Relaxed surfaces of SiCuCdAs3K2 (Pm)

Miller indices refer to the conventional cell with roughly a = 7.2 Å, b = 5.2 Å, c = 7.2 Å, beta = 119.9°. A slab's termination, or an adsorbate's site, needn't be the most stable one. Unless it was free, the lattice is the bulk crystal's, which may come from another functional.

A (010) slab (9 As, 3 Cd, 3 Cu, 6 K and 3 Si atoms), relaxed in r2SCAN+rVV10 with the first 10 atoms held:
24
Lattice="7.0978 0 0 -3.5153 6.2638 0 0 0 31.3677" pbc="T T F"
K 2.442 0.132 13.049
K 5.8 2.186 13.049
As 4.827 0.214 15.684
As 1.243 1.898 15.684
Cu 3.554 2.172 15.684
Cd 0.147 4.212 15.684
As 4.626 4.234 15.684
Si 3.575 6.252 15.684
K 2.442 0.132 18.318
K 5.8 2.186 18.318
K 5.592 2.135 8.085
As 1.255 1.826 10.056
Cd 0.142 4.153 10.384
Si 3.6 6.192 10.396
As 4.851 0.137 10.546
Cu 3.528 2.088 10.45
As 4.615 4.159 10.558
As 1.232 2.005 20.733
Si -0.034 0.11 21.011
As 4.799 0.305 20.976
Cu 3.552 2.296 20.956
Cd 0.089 4.272 21.024
As 4.583 4.354 21.295
K 2.503 0.433 23.315

A (010) slab (18 As, 6 Cd, 6 Cu, 12 K and 6 Si atoms), relaxed in r2SCAN+rVV10:
48
Lattice="7.2159 0 0 0.1682 12.3226 0 0 0 31.3677" pbc="T T F"
K 5.014 3.799 7.846
K 4.75 8.794 8.196
As 5.983 6.056 9.933
As 2.461 4.214 10.027
Cu 0.13 4.134 10.137
Cd 3.682 1.881 10.321
As 6.266 2.041 10.263
Si 3.695 6.118 10.288
Cd 0.222 8.167 10.426
Si 7.378 12.29 10.396
As 2.419 12.11 10.507
Cu 3.781 10.256 10.682
As 6.117 10.413 10.717
As 2.756 8.139 10.759
K 5.082 4.174 12.848
K 1.256 2.225 12.902
K 5.001 8.429 13.216
K 1.479 10.269 13.192
As 2.479 4.264 15.438
Cd 3.757 1.972 15.539
As 6.305 2.078 15.498
Cu 0.154 4.16 15.532
As 5.989 6.037 15.55
Si 3.708 6.172 15.638
Si 0.016 0.011 15.73
Cd 0.233 8.133 15.828
Cu 3.846 10.321 15.836
As 2.465 12.198 15.818
As 2.781 8.239 15.87
As 6.171 10.425 15.93
K 1.309 2.268 18.152
K 5.003 4.108 18.176
K 4.948 8.386 18.466
K 1.559 10.335 18.519
As 6.279 1.977 20.609
Cu 0.089 4.095 20.686
As 2.425 4.252 20.651
Cd 3.746 2.005 20.942
As 5.942 5.949 20.861
Si 3.686 6.129 20.971
Cd 0.158 8.042 21.046
As 2.742 8.202 21.104
Si 0.171 12.28 21.08
Cu 3.822 10.295 21.23
As 6.153 10.375 21.341
As 2.459 12.218 21.435
K 1.058 2.632 23.172
K 1.49 9.96 23.522

A (010) slab (9 As, 3 Cd, 3 Cu, 6 K and 3 Si atoms), relaxed in r2SCAN+rVV10 with the first 8 atoms held:
24
Lattice="7.0978 0 0 -3.5153 6.2638 0 0 0 28.7331" pbc="T T F"
As 4.827 0.214 13.049
As 1.243 1.898 13.049
Cu 3.554 2.172 13.049
Cd 0.147 4.212 13.049
As 4.626 4.234 13.049
Si 3.575 6.252 13.049
K 2.442 0.132 15.684
K 5.8 2.186 15.684
Cd -0.063 4.251 7.448
Si 6.991 0.076 7.563
Cu 3.462 2.215 7.64
As 4.714 0.244 7.782
As 1.143 1.979 7.857
As 4.451 4.301 7.977
K 2.405 0.124 10.33
K 5.788 2.199 10.337
Si -3.473 6.211 18.232
Cd 0.195 4.168 18.288
As 4.875 0.17 18.401
Cu 3.604 2.134 18.398
As 1.29 1.859 18.469
As 4.67 4.199 18.524
K -1.146 2.103 20.836
K 2.482 0.002 20.856

A (11-1) slab (9 As, 3 Cd, 3 Cu, 6 K and 3 Si atoms), relaxed in r2SCAN+rVV10 with the first 8 atoms held:
24
Lattice="7.2159 0 0 -3.5238 8.1072 0 0 0 26.2234" pbc="T T F"
As 2.582 0.321 11.785
Cd 0.037 0.235 11.858
K 1.327 3.576 12.468
Si -0.014 6.85 13.134
As 2.264 6.746 13.223
K 4.778 2.136 13.699
Cu 3.65 5.324 14.439
As -1.244 5.395 14.378
As -0.797 5.085 7.609
Cd 4.12 4.358 8.248
K 1.477 0.148 8.427
Si -0.067 3.418 8.95
As 2.175 3.314 9.361
K 1.265 6.628 9.856
As 5.996 1.772 10.056
Cu 3.691 1.824 10.36
As 2.526 3.832 15.805
Cd -0.018 3.58 15.895
K 1.46 7.041 16.482
Si 3.412 2.031 16.922
Cu 0.291 1.036 17.375
As 5.636 2.282 17.506
As 2.374 0.286 17.798
K 4.769 5.454 17.842

A (10-1) slab (9 As, 3 Cd, 3 Cu, 6 K and 3 Si atoms), relaxed in r2SCAN+rVV10 with the first 8 atoms held:
24
Lattice="5.2692 0 0 0 7.2159 0 0 0 32.1488" pbc="T T F"
K 2.635 6.13 13.941
As 0 1.11 14.076
Cd 0 3.655 14.189
Si 0 0.182 16.153
As 0 5.12 16.29
As 0 1.412 18.067
Cu 0 3.734 18.16
K 2.635 6.057 18.208
As 0 4.479 7.745
K 2.635 2.455 7.953
Cd 0 6.764 8.707
Si 0 3.782 9.899
As 0 1.519 10.201
As 0 4.933 11.86
Cu 0 0.03 11.996
K 2.635 2.396 12.125
K 2.635 2.648 20.193
As 0 4.823 20.212
Cd 0 0.134 20.382
As 0 1.705 22.386
Si 0 4.003 22.361
Cu 0 7.034 23.614
As 0 4.919 24.388
K 2.635 2.649 24.468

A (011) slab (9 As, 3 Cd, 3 Cu, 6 K and 3 Si atoms), relaxed in r2SCAN+rVV10 with the first 8 atoms held:
24
Lattice="7.0978 0 0 -3.5153 8.1853 0 0 0 27.0466" pbc="T T F"
Cd 0.147 3.223 11.812
As 4.626 3.24 11.827
K 2.285 8.162 12.525
Si 3.575 4.784 13.126
As 1.312 4.957 13.271
As -2.273 6.246 14.355
Cu 0.039 6.456 14.532
K -1.073 3.198 15.234
As -2.712 6.628 7.563
Cd -0.374 7.445 7.883
K 5.345 3.426 8.434
Si 0.063 0.04 8.979
As 4.919 0.166 9.357
As 1.251 1.552 10.202
Cu 3.541 1.67 10.49
K -1.095 6.61 11.223
Cd -3.378 7.989 15.881
As 1.117 7.905 16.031
K 2.327 4.611 16.528
Si 3.696 1.41 17.281
As 1.422 1.311 17.501
Cu -0.273 2.633 18.171
As 4.63 3.068 18.505
K 2.469 8.042 19.292
